Relaxed structures from a DFT study of an adatom of H on free-standing monolayer GaS

They can include metastable forms and reference structures, such as a clean host or a free molecule. Learned potentials proposed many of the starting structures, and made any amorphous part.

A slab (Ga72HS72, charge +2, net moment 1 μB), relaxed in r2SCAN+rVV10:
145
Lattice="21.4627 0 0 -10.7314 18.5873 0 0 0 21" pbc="T T F"
S 0.004 2.077 7.66
S 3.575 2.062 7.681
S 7.153 2.058 7.691
S 10.738 2.059 7.691
S 14.312 2.063 7.687
S 17.881 2.078 7.666
S -1.789 5.158 7.682
S 1.791 5.161 7.668
S 5.36 5.161 7.689
S 8.946 5.162 7.721
S 12.528 5.161 7.688
S 16.095 5.161 7.674
S -3.582 8.253 7.695
S 0.005 8.254 7.691
S 3.579 8.259 7.664
S 7.153 8.266 7.689
S 10.736 8.265 7.686
S 14.307 8.258 7.667
S -5.373 11.358 7.691
S -1.788 11.359 7.723
S 1.797 11.358 7.689
S 5.368 11.357 7.669
S 8.944 11.361 7.681
S 12.519 11.357 7.669
S 7.145 14.447 7.661
S 10.741 14.447 7.659
S -7.157 14.459 7.679
S -3.579 14.464 7.687
S 0.004 14.464 7.689
S 3.581 14.459 7.683
S -8.93 17.551 7.66
S -5.364 17.555 7.669
S -1.786 17.555 7.667
S 1.79 17.556 7.674
S 5.352 17.552 7.666
S 8.942 17.555 7.725
Ga 0.034 0.019 8.701
Ga 17.852 0.019 8.705
Ga -1.787 3.095 8.743
Ga 1.794 3.106 8.748
Ga 5.362 3.094 8.75
Ga 8.946 3.08 8.749
Ga 3.568 6.203 8.749
Ga 7.142 6.203 8.746
Ga 10.75 6.204 8.749
Ga -1.787 9.276 8.747
Ga 1.801 9.288 8.749
Ga 5.355 9.297 8.749
Ga 8.946 9.297 8.75
Ga -3.593 12.402 8.747
Ga 0.017 12.402 8.748
Ga 7.149 12.381 8.749
Ga 10.738 12.382 8.748
Ga -8.944 15.49 8.739
Ga 5.367 15.489 8.743
Ga 8.943 15.451 8.701
Ga -7.143 18.585 8.748
Ga 14.298 -0.001 8.756
Ga 12.525 3.096 8.756
Ga 16.091 3.107 8.756
Ga 0.006 6.182 8.751
Ga 14.316 6.202 8.754
Ga 17.881 6.182 8.754
Ga 12.531 9.297 8.751
Ga 16.084 9.287 8.751
Ga 3.59 12.392 8.752
Ga 14.296 12.393 8.75
Ga -5.372 15.498 8.75
Ga -1.788 15.5 8.751
Ga 1.796 15.498 8.754
Ga -3.574 18.573 8.751
Ga -0.001 18.575 8.754
Ga 0.19 0.108 11.129
Ga 17.698 0.108 11.134
Ga 8.943 15.268 11.13
Ga 3.612 0.002 11.193
Ga 14.275 0.004 11.2
Ga -1.788 3.098 11.182
Ga 1.81 3.125 11.193
Ga 5.367 3.096 11.19
Ga 8.946 3.08 11.192
Ga 12.521 3.098 11.196
Ga 16.077 3.124 11.2
Ga 0.006 6.183 11.189
Ga 3.571 6.205 11.188
Ga 7.142 6.203 11.19
Ga 10.749 6.203 11.192
Ga 14.314 6.204 11.194
Ga 17.881 6.182 11.193
Ga -1.787 9.276 11.191
Ga 1.801 9.288 11.189
Ga 5.354 9.293 11.189
Ga 8.946 9.292 11.19
Ga 12.532 9.293 11.19
Ga 16.085 9.287 11.191
Ga -3.593 12.402 11.191
Ga 0.017 12.402 11.191
Ga 3.59 12.393 11.19
Ga 7.142 12.358 11.194
Ga 10.745 12.359 11.192
Ga 14.296 12.393 11.189
Ga -8.94 15.487 11.178
Ga -5.371 15.498 11.189
Ga -1.788 15.5 11.191
Ga 1.796 15.498 11.193
Ga 5.364 15.488 11.183
Ga -3.57 18.574 11.19
Ga -0.004 18.576 11.194
S 8.943 17.554 11.988
S 8.944 5.162 12.22
S -3.58 8.255 12.249
S -1.788 11.359 12.216
S 0.01 2.079 12.284
S 3.58 2.065 12.266
S 7.154 2.059 12.252
S 10.734 2.059 12.258
S 14.307 2.066 12.275
S 17.879 2.079 12.288
S -1.787 5.151 12.263
S 1.794 5.169 12.279
S 5.362 5.163 12.251
S 12.525 5.164 12.261
S 16.094 5.169 12.284
S 0.005 8.254 12.25
S 3.579 8.259 12.277
S 7.152 8.264 12.251
S 10.736 8.264 12.257
S 14.308 8.26 12.279
S -5.372 11.359 12.251
S 1.796 11.358 12.252
S 5.363 11.351 12.28
S 8.945 11.355 12.267
S 12.524 11.352 12.279
S 7.146 14.441 12.285
S 10.742 14.442 12.283
S -7.163 14.462 12.261
S -3.58 14.462 12.254
S 0.004 14.462 12.255
S 3.587 14.461 12.265
S -8.925 17.552 12.283
S -5.358 17.553 12.279
S -1.788 17.554 12.279
S 1.782 17.553 12.285
S 5.35 17.553 12.288
H 8.937 17.559 13.341

A slab (Ga72HS72, charge +1), relaxed in r2SCAN+rVV10:
145
Lattice="21.4627 0 0 -10.7314 18.5873 0 0 0 21" pbc="T T F"
S 0.006 2.082 7.668
S 3.582 2.067 7.695
S 7.157 2.066 7.69
S 10.73 2.066 7.689
S 14.305 2.068 7.693
S 17.881 2.082 7.669
S -1.788 5.167 7.692
S 1.793 5.167 7.69
S 5.368 5.164 7.69
S 8.944 5.163 7.689
S 12.519 5.164 7.689
S 16.094 5.168 7.689
S -3.576 8.262 7.69
S 0.001 8.262 7.69
S 3.578 8.261 7.69
S 7.155 8.258 7.689
S 10.732 8.259 7.689
S 14.31 8.261 7.69
S -5.364 11.358 7.69
S -1.788 11.359 7.69
S 1.788 11.358 7.69
S 5.364 11.353 7.689
S 8.944 11.354 7.694
S 12.523 11.353 7.69
S 7.143 14.443 7.669
S 10.744 14.443 7.667
S -7.15 14.455 7.693
S -3.575 14.456 7.69
S 0 14.456 7.69
S 3.574 14.454 7.691
S -8.925 17.551 7.67
S -5.359 17.555 7.69
S -1.788 17.554 7.69
S 1.783 17.554 7.688
S 5.349 17.551 7.669
S 8.944 17.554 7.729
Ga 0.037 0.021 8.703
Ga 17.851 0.021 8.702
Ga -1.787 3.104 8.747
Ga 8.944 15.447 8.703
Ga -8.937 15.485 8.747
Ga 5.36 15.485 8.746
Ga 3.595 0.003 8.76
Ga 7.162 0.003 8.765
Ga 10.726 0.004 8.764
Ga 14.292 0.003 8.758
Ga 1.8 3.11 8.759
Ga 5.377 3.103 8.766
Ga 8.944 3.1 8.765
Ga 12.51 3.104 8.765
Ga 16.085 3.111 8.759
Ga -3.581 6.202 8.764
Ga 0.005 6.202 8.764
Ga 3.585 6.199 8.765
Ga 7.158 6.194 8.766
Ga 10.729 6.194 8.765
Ga 14.302 6.199 8.765
Ga -5.365 9.293 8.766
Ga -1.788 9.295 8.765
Ga 1.79 9.293 8.766
Ga 5.367 9.286 8.765
Ga 8.944 9.281 8.766
Ga 12.52 9.285 8.765
Ga -7.149 12.384 8.764
Ga -3.575 12.39 8.765
Ga -0.001 12.39 8.765
Ga 3.574 12.384 8.764
Ga 7.149 12.374 8.759
Ga 10.738 12.375 8.759
Ga -5.357 15.489 8.764
Ga -1.788 15.489 8.765
Ga 1.781 15.489 8.763
Ga 0.193 0.111 11.13
Ga 17.693 0.111 11.129
Ga 8.944 15.267 11.129
Ga 3.618 0.008 11.202
Ga 7.165 0.005 11.203
Ga 10.722 0.005 11.203
Ga 14.268 0.009 11.2
Ga -1.787 3.108 11.185
Ga 1.816 3.128 11.202
Ga 5.381 3.106 11.204
Ga 8.944 3.101 11.204
Ga 12.506 3.106 11.203
Ga 16.07 3.129 11.201
Ga -3.58 6.203 11.201
Ga 0.005 6.203 11.201
Ga 3.588 6.202 11.204
Ga 7.158 6.194 11.204
Ga 10.729 6.194 11.204
Ga 14.3 6.202 11.203
Ga -5.365 9.293 11.204
Ga -1.788 9.295 11.203
Ga 1.79 9.293 11.204
Ga 5.366 9.282 11.203
Ga 8.944 9.277 11.204
Ga 12.521 9.282 11.203
Ga -7.149 12.384 11.201
Ga -3.575 12.39 11.203
Ga -0.001 12.39 11.203
Ga 3.573 12.384 11.201
Ga 7.141 12.353 11.202
Ga 10.745 12.353 11.202
Ga -8.933 15.483 11.185
Ga -5.356 15.489 11.201
Ga -1.788 15.489 11.204
Ga 1.781 15.489 11.2
Ga 5.356 15.484 11.184
S 8.943 17.554 11.98
S 0.008 2.081 12.286
S 3.584 2.069 12.277
S 7.158 2.066 12.282
S 10.729 2.066 12.281
S 14.303 2.069 12.277
S 17.878 2.081 12.284
S -1.788 5.156 12.27
S 1.794 5.173 12.283
S 5.369 5.165 12.282
S 8.944 5.163 12.282
S 12.518 5.165 12.281
S 16.093 5.173 12.283
S -3.576 8.26 12.28
S 0 8.26 12.28
S 3.578 8.261 12.282
S 7.155 8.258 12.282
S 10.733 8.258 12.282
S 14.309 8.261 12.282
S 5.36 11.35 12.283
S -5.365 11.359 12.28
S -1.788 11.359 12.279
S 1.789 11.359 12.279
S 8.943 11.351 12.276
S 12.526 11.35 12.283
S 7.145 14.443 12.284
S 10.742 14.442 12.286
S -7.16 14.46 12.27
S -3.577 14.456 12.28
S 0.002 14.456 12.279
S 3.584 14.46 12.27
S -8.925 17.553 12.285
S -5.354 17.554 12.283
S -1.788 17.554 12.281
S 1.779 17.553 12.282
S 5.349 17.553 12.284
H 8.942 17.553 13.333

A slab (Ga72HS72, net moment 1 μB), relaxed in r2SCAN+rVV10:
145
Lattice="21.4627 0 0 -10.7314 18.5873 0 0 0 21" pbc="T T F"
S 5.317 17.519 7.55
S 10.723 2.067 7.629
S 14.306 2.067 7.622
S 17.892 2.125 7.551
S 8.936 5.168 7.645
S 12.515 5.17 7.63
S 16.092 5.184 7.626
S -3.574 8.267 7.647
S 14.305 8.273 7.639
S -0.003 14.451 7.647
S 1.768 17.55 7.626
S -1.801 17.553 7.64
S 0.001 2.042 7.707
S 3.572 2.065 7.665
S 7.146 2.066 7.651
S -1.78 5.169 7.653
S 1.788 5.155 7.669
S 5.362 5.164 7.661
S 0.006 8.26 7.66
S 3.579 8.261 7.667
S 7.152 8.265 7.661
S 10.726 8.268 7.651
S -5.368 11.364 7.655
S -1.786 11.358 7.653
S 1.793 11.355 7.66
S 5.373 11.364 7.67
S 8.939 11.364 7.665
S 12.515 11.371 7.657
S 3.577 14.447 7.654
S -7.162 14.462 7.665
S -3.582 14.457 7.655
S 7.175 14.468 7.707
S 10.711 14.479 7.719
S -8.971 17.562 7.717
S -5.379 17.554 7.658
S 8.911 17.573 7.671
Ga 17.78 0.061 8.62
Ga 3.577 0.006 8.746
Ga 7.149 -0.001 8.721
Ga 10.723 0.001 8.706
Ga 5.364 3.099 8.734
Ga 8.942 3.099 8.714
Ga 12.518 3.1 8.696
Ga 16.105 3.106 8.682
Ga 19.656 3.1 8.719
Ga 0.001 6.197 8.737
Ga 3.576 6.194 8.74
Ga 7.153 6.197 8.73
Ga 10.73 6.197 8.714
Ga 14.304 6.203 8.706
Ga 17.882 6.198 8.715
Ga -5.366 9.294 8.72
Ga -1.787 9.293 8.728
Ga 1.789 9.294 8.739
Ga 5.367 9.297 8.74
Ga 8.942 9.296 8.734
Ga 12.518 9.299 8.721
Ga -7.155 12.394 8.734
Ga -3.575 12.391 8.727
Ga 0.002 12.391 8.728
Ga 3.577 12.39 8.739
Ga 10.726 12.388 8.745
Ga -5.368 15.489 8.734
Ga -1.788 15.491 8.72
Ga 1.785 15.492 8.715
Ga 5.356 15.505 8.719
Ga 3.576 18.577 8.682
Ga 1.792 3.095 8.754
Ga 7.159 12.39 8.756
Ga -8.937 15.487 8.762
Ga 8.93 15.544 8.79
Ga 10.679 18.571 8.789
Ga 17.817 0.04 11.043
Ga 10.734 0.002 11.143
Ga 12.52 3.098 11.132
Ga 16.107 3.093 11.121
Ga 14.309 6.193 11.143
Ga 3.587 18.582 11.121
Ga 3.618 0.006 11.179
Ga 7.17 0 11.158
Ga 1.796 3.097 11.189
Ga 5.371 3.1 11.172
Ga 8.948 3.099 11.152
Ga 19.651 3.084 11.159
Ga -0.003 6.191 11.174
Ga 3.577 6.195 11.177
Ga 7.157 6.195 11.167
Ga 10.734 6.192 11.152
Ga 17.881 6.191 11.153
Ga -5.361 9.286 11.157
Ga -1.786 9.29 11.165
Ga 1.789 9.294 11.176
Ga 5.367 9.295 11.178
Ga 8.944 9.289 11.173
Ga 12.529 9.281 11.158
Ga -7.143 12.382 11.172
Ga -3.569 12.387 11.164
Ga 0.005 12.392 11.165
Ga 3.581 12.397 11.175
Ga 7.16 12.389 11.191
Ga 10.747 12.351 11.178
Ga -8.911 15.472 11.195
Ga -5.351 15.485 11.172
Ga -1.779 15.49 11.157
Ga 1.791 15.496 11.152
Ga 5.366 15.519 11.159
Ga 8.97 15.475 11.236
Ga -10.704 18.57 11.235
S 7.165 2.065 12.233
S 10.738 2.066 12.218
S 14.312 2.063 12.187
S 17.866 2.056 12.219
S -1.797 5.154 12.231
S 5.371 5.163 12.247
S 8.948 5.161 12.231
S 12.523 5.158 12.218
S 16.09 5.16 12.215
S -3.575 8.254 12.232
S -0.001 8.258 12.246
S 7.157 8.257 12.247
S 10.738 8.254 12.234
S 14.314 8.251 12.23
S -5.354 11.349 12.238
S 12.539 11.335 12.249
S -1.783 11.356 12.239
S 1.791 11.362 12.247
S -3.562 14.453 12.237
S 0.007 14.46 12.232
S 3.581 14.47 12.231
S -5.336 17.55 12.248
S -1.777 17.556 12.23
S 1.788 17.563 12.214
S 5.364 17.577 12.22
S -0.009 2.069 12.253
S 3.589 2.066 12.26
S 1.788 5.163 12.255
S 3.578 8.261 12.25
S 8.948 11.349 12.262
S 5.366 11.36 12.257
S -7.126 14.441 12.262
S 10.771 14.405 12.262
S 7.146 14.465 12.255
S -8.879 17.546 12.264
S 9.152 17.435 12.543
H 10.062 16.908 13.45

A slab (Ga72HS72, net moment 1 μB), relaxed in r2SCAN+rVV10:
145
Lattice="21.4627 0 0 -10.7314 18.5873 0 0 0 21" pbc="T T F"
S 0.001 2.082 7.09
S 3.577 2.065 7.073
S 7.154 2.067 7.068
S 10.731 2.066 7.062
S 14.309 2.068 7.064
S 17.887 2.066 7.068
S -1.79 5.163 7.075
S 1.791 5.162 7.077
S 5.367 5.161 7.068
S 8.943 5.164 7.062
S 12.519 5.164 7.06
S 16.096 5.162 7.064
S -3.577 8.263 7.059
S 0.001 8.26 7.065
S 3.577 8.263 7.06
S 7.155 8.261 7.063
S 10.732 8.261 7.062
S 14.309 8.262 7.062
S -5.364 11.359 7.06
S -1.788 11.36 7.064
S 1.789 11.359 7.064
S 5.365 11.358 7.059
S 8.946 11.359 7.066
S 12.518 11.359 7.067
S -7.156 14.456 7.079
S -3.579 14.458 7.067
S 0 14.457 7.064
S 3.579 14.458 7.064
S 7.158 14.456 7.077
S 10.732 14.458 7.072
S -8.93 17.548 7.095
S 8.93 17.547 7.088
S -5.366 17.558 7.079
S -1.788 17.554 7.061
S 1.787 17.554 7.059
S 5.366 17.558 7.075
Ga 7.162 0.002 8.142
Ga 10.732 0 8.136
Ga 14.301 0.002 8.138
Ga 5.366 3.098 8.145
Ga 8.945 3.1 8.138
Ga 12.519 3.1 8.136
Ga 16.097 3.098 8.14
Ga -3.582 6.202 8.138
Ga 0 6.198 8.145
Ga 3.582 6.202 8.141
Ga 7.156 6.196 8.139
Ga 10.732 6.196 8.136
Ga 14.307 6.197 8.136
Ga -5.365 9.295 8.135
Ga -1.789 9.294 8.137
Ga 1.789 9.294 8.138
Ga 5.365 9.294 8.136
Ga 8.944 9.292 8.138
Ga 12.519 9.292 8.137
Ga -7.151 12.385 8.141
Ga -3.577 12.392 8.139
Ga 0 12.392 8.138
Ga 3.578 12.392 8.137
Ga 7.152 12.384 8.139
Ga 10.732 12.391 8.143
Ga -5.364 15.489 8.149
Ga -1.788 15.49 8.139
Ga 1.789 15.49 8.137
Ga 5.365 15.489 8.145
Ga -0.002 0.001 8.169
Ga 3.584 0.006 8.158
Ga 17.881 0.006 8.151
Ga 1.796 3.101 8.155
Ga 19.667 3.102 8.152
Ga 8.945 15.483 8.155
Ga 12.519 15.482 8.157
Ga 3.583 0.028 10.593
Ga 7.164 0 10.577
Ga 10.732 -0.001 10.573
Ga 14.299 0 10.573
Ga 17.883 0.029 10.586
Ga 1.817 3.088 10.589
Ga 5.376 3.104 10.585
Ga 8.946 3.101 10.576
Ga 12.517 3.101 10.573
Ga 16.088 3.104 10.58
Ga 19.647 3.089 10.587
Ga -3.581 6.205 10.573
Ga 0 6.194 10.581
Ga 3.582 6.205 10.576
Ga 7.158 6.198 10.576
Ga 10.731 6.196 10.574
Ga 14.305 6.198 10.573
Ga -5.364 9.295 10.573
Ga -1.788 9.294 10.575
Ga 1.789 9.294 10.576
Ga 5.365 9.295 10.574
Ga 8.943 9.29 10.575
Ga 12.52 9.29 10.575
Ga -7.149 12.383 10.577
Ga -3.577 12.392 10.577
Ga 0.001 12.392 10.575
Ga 3.578 12.392 10.575
Ga 7.149 12.383 10.575
Ga 10.732 12.38 10.583
Ga -5.367 15.491 10.585
Ga -1.788 15.49 10.577
Ga 1.79 15.49 10.575
Ga 5.368 15.49 10.58
Ga 8.966 15.472 10.59
Ga 12.499 15.47 10.592
S 10.732 2.065 11.648
S 14.302 2.067 11.649
S -1.8 5.172 11.644
S 1.8 5.172 11.646
S 12.519 5.165 11.649
S 16.093 5.169 11.649
S 7.154 8.262 11.649
S 10.732 8.259 11.65
S 14.309 8.261 11.647
S -1.787 11.359 11.649
S 1.789 11.36 11.648
S -7.151 14.442 11.649
S 7.153 14.442 11.645
S 0.001 14.456 11.649
S -5.351 17.561 11.649
S 5.353 17.561 11.643
S 3.593 2.075 11.684
S 7.162 2.067 11.653
S 17.87 2.075 11.679
S 0 2.206 11.719
S 5.37 5.169 11.653
S 8.945 5.165 11.651
S -3.578 8.266 11.651
S 0 8.263 11.651
S 3.579 8.266 11.652
S -5.362 11.355 11.652
S 5.363 11.355 11.651
S 8.94 11.352 11.652
S 12.523 11.352 11.652
S 10.732 14.438 11.683
S -3.575 14.456 11.652
S 3.577 14.456 11.65
S -8.82 17.484 11.725
S 8.821 17.485 11.723
S -1.782 17.554 11.652
S 1.784 17.554 11.651
Ga 0 0.001 12.403
H 0.001 0.001 13.941

A slab (Ga72HS72, net moment 1 μB), relaxed in r2SCAN+rVV10:
145
Lattice="21.4627 0 0 -10.7314 18.5873 0 0 0 21" pbc="T T F"
S 0.003 2.091 7.646
S -8.911 17.537 7.635
S 8.922 17.539 7.645
S 3.581 2.067 7.694
S 7.158 2.067 7.688
S 10.734 2.066 7.691
S 14.312 2.064 7.701
S 17.89 2.063 7.73
S -1.79 5.162 7.693
S 1.787 5.167 7.705
S 5.365 5.164 7.692
S 8.943 5.164 7.691
S 12.521 5.162 7.693
S 16.099 5.161 7.701
S -3.575 8.257 7.696
S 0.001 8.258 7.699
S 3.577 8.261 7.694
S 7.153 8.261 7.694
S 10.73 8.26 7.691
S 14.309 8.258 7.691
S -5.361 11.353 7.687
S -1.785 11.355 7.692
S 1.791 11.357 7.694
S 5.366 11.358 7.694
S 8.942 11.359 7.692
S 12.52 11.355 7.688
S -7.146 14.447 7.687
S -3.569 14.452 7.685
S 0.005 14.455 7.692
S 3.58 14.457 7.698
S 7.15 14.455 7.704
S 10.731 14.453 7.694
S -5.354 17.552 7.687
S -1.782 17.553 7.687
S 1.793 17.555 7.696
S 5.366 17.556 7.693
Ga -8.938 15.493 8.732
Ga -10.725 18.583 8.663
Ga -7.155 18.582 8.734
Ga 7.168 0.003 8.758
Ga 10.738 0.001 8.764
Ga -1.776 3.081 8.798
Ga 1.777 3.093 8.759
Ga 5.372 3.101 8.764
Ga 8.948 3.099 8.764
Ga 12.523 3.097 8.768
Ga 16.095 3.099 8.785
Ga -3.57 6.189 8.774
Ga -0.014 6.191 8.775
Ga 3.577 6.198 8.771
Ga 7.154 6.196 8.766
Ga 10.733 6.195 8.766
Ga 14.311 6.193 8.769
Ga -5.363 9.287 8.764
Ga -1.787 9.289 8.769
Ga 1.788 9.292 8.769
Ga 5.363 9.295 8.769
Ga 8.942 9.293 8.766
Ga 12.521 9.288 8.764
Ga -3.573 12.386 8.761
Ga 0.003 12.389 8.766
Ga 3.578 12.392 8.769
Ga 7.152 12.39 8.77
Ga 10.732 12.384 8.764
Ga 14.313 12.378 8.759
Ga -5.356 15.484 8.752
Ga -1.781 15.488 8.761
Ga 1.793 15.49 8.769
Ga 5.363 15.503 8.775
Ga 8.94 15.502 8.759
Ga 3.587 18.584 8.774
Ga 7.175 18.584 8.798
Ga 20.814 0.374 10.922
Ga 3.638 0.02 11.168
Ga 7.182 0.007 11.195
Ga 10.735 0.001 11.201
Ga 17.865 0.004 11.232
Ga 1.766 3.085 11.197
Ga 5.374 3.105 11.201
Ga 8.947 3.101 11.202
Ga 12.517 3.099 11.206
Ga 16.082 3.106 11.22
Ga 19.66 3.113 11.232
Ga -3.578 6.202 11.214
Ga -0.016 6.194 11.215
Ga 3.574 6.197 11.206
Ga 7.154 6.197 11.204
Ga 10.731 6.196 11.203
Ga 14.306 6.197 11.206
Ga -5.365 9.289 11.201
Ga -1.788 9.292 11.207
Ga 1.788 9.293 11.206
Ga 5.363 9.295 11.206
Ga 8.941 9.293 11.204
Ga 12.519 9.288 11.202
Ga -3.572 12.385 11.199
Ga 0.003 12.39 11.203
Ga 3.577 12.392 11.206
Ga 7.151 12.394 11.206
Ga 10.729 12.381 11.201
Ga 14.316 12.364 11.195
Ga 12.532 15.426 11.167
Ga -5.349 15.48 11.187
Ga -1.781 15.488 11.199
Ga 1.79 15.489 11.207
Ga 5.359 15.503 11.215
Ga 8.942 15.515 11.197
Ga 3.572 18.584 11.213
S 0.001 2.092 12.325
S 3.579 2.058 12.264
S 7.158 2.065 12.276
S 10.727 2.065 12.278
S 14.294 2.066 12.288
S 17.861 2.079 12.3
S -1.803 5.199 12.316
S 1.788 5.157 12.27
S 5.365 5.162 12.28
S 8.942 5.164 12.278
S 12.516 5.165 12.28
S 16.089 5.175 12.288
S -3.582 8.271 12.282
S 0.002 8.265 12.283
S 3.577 8.26 12.282
S 7.154 8.261 12.278
S 10.73 8.261 12.278
S 14.306 8.264 12.278
S -5.361 11.355 12.278
S -1.787 11.36 12.278
S 1.789 11.358 12.28
S 5.366 11.359 12.282
S 8.943 11.359 12.28
S 12.521 11.356 12.276
S -7.141 14.439 12.261
S -3.573 14.454 12.273
S 0 14.455 12.278
S 3.574 14.453 12.282
S 7.159 14.46 12.271
S 10.738 14.458 12.263
S -8.886 17.522 12.272
S 5.327 17.548 12.315
S 8.919 17.54 12.325
S -5.343 17.551 12.261
S -1.783 17.552 12.277
S 1.778 17.553 12.282
H -8.195 17.12 13.365

A slab (Ga72HS72, net moment 1 μB), relaxed in r2SCAN+rVV10:
145
Lattice="21.4627 0 0 -10.7314 18.5873 0 0 0 21" pbc="T T F"
S 8.975 17.536 7.64
S 0.002 2.07 7.698
S 3.58 2.068 7.696
S 7.156 2.067 7.699
S 10.734 2.065 7.711
S 14.312 2.064 7.741
S 17.887 2.089 7.661
S -1.791 5.168 7.714
S 1.787 5.165 7.699
S 5.365 5.165 7.699
S 8.943 5.163 7.702
S 12.521 5.161 7.711
S 16.095 5.162 7.704
S -3.577 8.258 7.708
S -0.001 8.262 7.702
S 3.575 8.262 7.702
S 7.152 8.261 7.699
S 10.731 8.259 7.699
S 14.31 8.257 7.705
S -5.362 11.355 7.699
S -1.787 11.358 7.703
S 1.788 11.359 7.702
S 5.363 11.359 7.699
S 8.942 11.355 7.696
S 12.524 11.353 7.693
S 10.741 14.445 7.686
S -7.145 14.452 7.692
S -3.572 14.455 7.699
S 0.003 14.458 7.708
S 3.572 14.457 7.714
S 7.151 14.453 7.698
S 5.347 17.542 7.661
S -8.928 17.552 7.686
S -5.358 17.554 7.693
S -1.784 17.556 7.705
S 1.789 17.558 7.704
Ga 8.949 15.489 8.73
Ga -10.728 18.582 8.73
Ga 7.165 18.582 8.681
Ga 3.59 0.002 8.764
Ga 7.16 0.001 8.773
Ga 14.329 -0.001 8.81
Ga 1.793 3.102 8.771
Ga 5.37 3.1 8.772
Ga 8.945 3.098 8.778
Ga 12.517 3.099 8.796
Ga 16.108 3.081 8.81
Ga 19.662 3.095 8.769
Ga -0.001 6.199 8.778
Ga 3.576 6.197 8.774
Ga 7.155 6.195 8.774
Ga 10.733 6.194 8.778
Ga 14.315 6.189 8.784
Ga 17.871 6.192 8.785
Ga -5.365 9.29 8.778
Ga -1.79 9.293 8.778
Ga 1.785 9.296 8.777
Ga 5.364 9.294 8.774
Ga 8.943 9.289 8.772
Ga 12.522 9.288 8.773
Ga -7.15 12.385 8.768
Ga -3.575 12.39 8.774
Ga 0 12.393 8.778
Ga 3.574 12.391 8.778
Ga 7.153 12.385 8.77
Ga 10.736 12.379 8.764
Ga -8.934 15.485 8.753
Ga -5.358 15.489 8.768
Ga -1.785 15.491 8.778
Ga 1.785 15.505 8.785
Ga 5.362 15.502 8.769
Ga 0.009 18.585 8.784
Ga 17.237 0.375 10.942
Ga 0.066 0.027 11.163
Ga 3.602 0.006 11.201
Ga 7.156 0.002 11.21
Ga 14.287 0.008 11.244
Ga 1.796 3.106 11.208
Ga 5.368 3.102 11.209
Ga 8.938 3.1 11.215
Ga 12.503 3.108 11.232
Ga 16.08 3.113 11.244
Ga 19.65 3.087 11.208
Ga -0.005 6.198 11.214
Ga 3.575 6.198 11.212
Ga 7.153 6.197 11.211
Ga 10.727 6.199 11.215
Ga 14.307 6.203 11.223
Ga 17.869 6.195 11.225
Ga -5.366 9.293 11.216
Ga -1.79 9.294 11.215
Ga 1.785 9.296 11.214
Ga 5.363 9.294 11.212
Ga 8.941 9.29 11.209
Ga 12.519 9.291 11.21
Ga -7.15 12.386 11.206
Ga -3.576 12.391 11.212
Ga -0.001 12.393 11.215
Ga 3.573 12.395 11.214
Ga 7.15 12.381 11.208
Ga 10.739 12.367 11.201
Ga 8.953 15.419 11.163
Ga -8.929 15.482 11.189
Ga -5.359 15.489 11.206
Ga -1.789 15.49 11.216
Ga 1.781 15.505 11.225
Ga 5.363 15.516 11.208
Ga -0.007 18.585 11.223
S 8.988 17.529 12.242
S 0.001 2.058 12.27
S 3.578 2.065 12.282
S 7.148 2.066 12.287
S 10.714 2.067 12.298
S 14.28 2.082 12.314
S 17.885 2.099 12.34
S -1.79 5.159 12.28
S 1.787 5.163 12.288
S 5.363 5.164 12.286
S 8.937 5.167 12.289
S 12.51 5.178 12.298
S 16.081 5.201 12.325
S -3.576 8.266 12.291
S -0.001 8.261 12.29
S 3.576 8.262 12.286
S 7.152 8.263 12.285
S 10.728 8.266 12.287
S 14.302 8.273 12.291
S -5.366 11.362 12.287
S -1.79 11.36 12.289
S 1.788 11.36 12.29
S 5.365 11.36 12.288
S 8.944 11.358 12.282
S 12.523 11.358 12.285
S 10.742 14.443 12.266
S -7.154 14.457 12.276
S -3.58 14.456 12.287
S -0.004 14.454 12.291
S 3.581 14.46 12.28
S 7.162 14.46 12.27
S 1.748 17.55 12.325
S 5.337 17.539 12.34
S -8.925 17.552 12.266
S -5.363 17.553 12.285
S -1.802 17.554 12.291
H 9.65 17.147 13.36
